Relaxed crystal structures

Sr4In2O7 (P21/c), relaxed in r2SCAN:
{"group": "P2_1/c", "cell": {"a": 18.009, "b": 10.31, "c": 6.827, "beta": 94.99}, "sites": [["Sr", "4e", 0.0732, 0.0622, 0.669], ["Sr", "4e", 0.09, 0.7082, 0.4932], ["Sr", "4e", 0.2406, 0.2156, 0.9059], ["Sr", "4e", 0.2495, 0.5586, 0.8066], ["Sr", "4e", 0.4184, 0.7665, 0.6186], ["Sr", "4e", 0.4077, 0.1175, 0.6148], ["In", "4e", 0.0807, 0.09, 0.1889], ["In", "4e", 0.2641, 0.5994, 0.2986], ["In", "4e", 0.4121, 0.0473, 0.1143], ["O", "2a", 0, 0, 0], ["O", "4e", 0.0078, 0.6633, 0.1642], ["O", "4e", 0.1141, 0.573, 0.852], ["O", "4e", 0.1441, 0.242, 0.135], ["O", "4e", 0.1732, 0.5229, 0.4275], ["O", "4e", 0.2746, 0.0634, 0.6164], ["O", "4e", 0.2674, 0.7447, 0.0777], ["O", "4e", 0.3202, 0.141, 0.2027], ["O", "4e", 0.3811, -0.0853, 0.8845], ["O", "4e", 0.4325, 0.5712, 0.8578], ["O", "4e", 0.4612, 0.1885, -0.0377]]}

Ra4Al2O7 (P21/c), relaxed in r2SCAN:
{"group": "P2_1/c", "cell": {"a": 18.216, "b": 10.812, "c": 7.357, "beta": 99.72}, "sites": [["Ra", "4e", 0.0841, 0.0809, 0.6725], ["Ra", "4e", 0.0917, 0.7189, 0.5085], ["Ra", "4e", 0.2415, 0.2188, 0.9591], ["Ra", "4e", 0.2501, 0.5614, 0.8007], ["Ra", "4e", 0.4116, 0.7351, 0.5391], ["Ra", "4e", 0.4181, 0.1028, 0.6687], ["Al", "4e", 0.0621, 0.0674, 0.1963], ["Al", "4e", 0.2699, 0.5569, 0.3054], ["Al", "4e", 0.403, 0.069, 0.1808], ["O", "2a", 0, 0, 0], ["O", "4e", 0.0022, 0.6461, 0.1885], ["O", "4e", 0.0979, 0.5628, 0.8292], ["O", "4e", 0.1324, 0.1693, 0.156], ["O", "4e", 0.1904, 0.5611, 0.4106], ["O", "4e", 0.2553, 0.06, 0.6338], ["O", "4e", 0.299, 0.6976, 0.2233], ["O", "4e", 0.3408, 0.1626, 0.2816], ["O", "4e", 0.3472, 0.0039, 0.9746], ["O", "4e", 0.4275, 0.5578, 0.8311], ["O", "4e", 0.4783, 0.1585, 0.1357]]}

Sr4Ga2O7 (P21/c), relaxed in r2SCAN:
{"group": "P2_1/c", "cell": {"a": 16.95, "b": 10.21, "c": 7.01, "beta": 97.87}, "sites": [["Sr", "4e", 0.0922, 0.0672, 0.6493], ["Sr", "4e", 0.0887, 0.7074, 0.494], ["Sr", "4e", 0.2419, 0.2139, 0.9609], ["Sr", "4e", 0.2522, 0.5476, 0.7936], ["Sr", "4e", 0.407, 0.7332, 0.5445], ["Sr", "4e", 0.4161, 0.1057, 0.648], ["Ga", "4e", 0.0685, 0.07, 0.2072], ["Ga", "4e", 0.268, 0.5629, 0.2991], ["Ga", "4e", 0.4114, 0.0758, 0.1855], ["O", "2a", 0, 0, 0], ["O", "4e", 0.0097, 0.6391, 0.1587], ["O", "4e", 0.1104, 0.5818, 0.8291], ["O", "4e", 0.1415, 0.1987, 0.1936], ["O", "4e", 0.1851, 0.5336, 0.4371], ["O", "4e", 0.2523, 0.0616, 0.6076], ["O", "4e", 0.2925, 0.7268, 0.2308], ["O", "4e", 0.336, 0.1797, 0.277], ["O", "4e", 0.3622, 0.0057, 0.9501], ["O", "4e", 0.4255, 0.5621, 0.8567], ["O", "4e", 0.4962, 0.181, 0.1708]]}

Ba4In2O7 (P21/c), relaxed in r2SCAN:
{"group": "P2_1/c", "cell": {"a": 18.09, "b": 10.927, "c": 7.207, "beta": 93.58}, "sites": [["Ba", "4e", 0.0648, 0.087, 0.6718], ["Ba", "4e", 0.0953, 0.7159, 0.5042], ["Ba", "4e", 0.2514, 0.2202, 0.9455], ["Ba", "4e", 0.2521, 0.5599, 0.8137], ["Ba", "4e", 0.4011, 0.7899, 0.6764], ["Ba", "4e", 0.4222, 0.143, 0.5893], ["In", "4e", 0.0818, 0.0853, 0.1764], ["In", "4e", 0.2495, 0.5695, 0.3081], ["In", "4e", 0.4254, 0.0137, 0.1223], ["O", "2a", 0, 0, 0], ["O", "4e", 0.0018, 0.6856, 0.1957], ["O", "4e", 0.1049, 0.5574, 0.8627], ["O", "4e", 0.1552, 0.227, 0.1898], ["O", "4e", 0.1678, 0.4987, 0.4616], ["O", "4e", 0.2861, 0.0645, 0.6335], ["O", "4e", 0.2397, 0.7216, 0.1463], ["O", "4e", 0.3578, 0.153, 0.2301], ["O", "4e", 0.3448, -0.0974, 0.9817], ["O", "4e", 0.429, 0.5846, 0.8815], ["O", "4e", 0.4936, 0.1339, -0.0219]]}
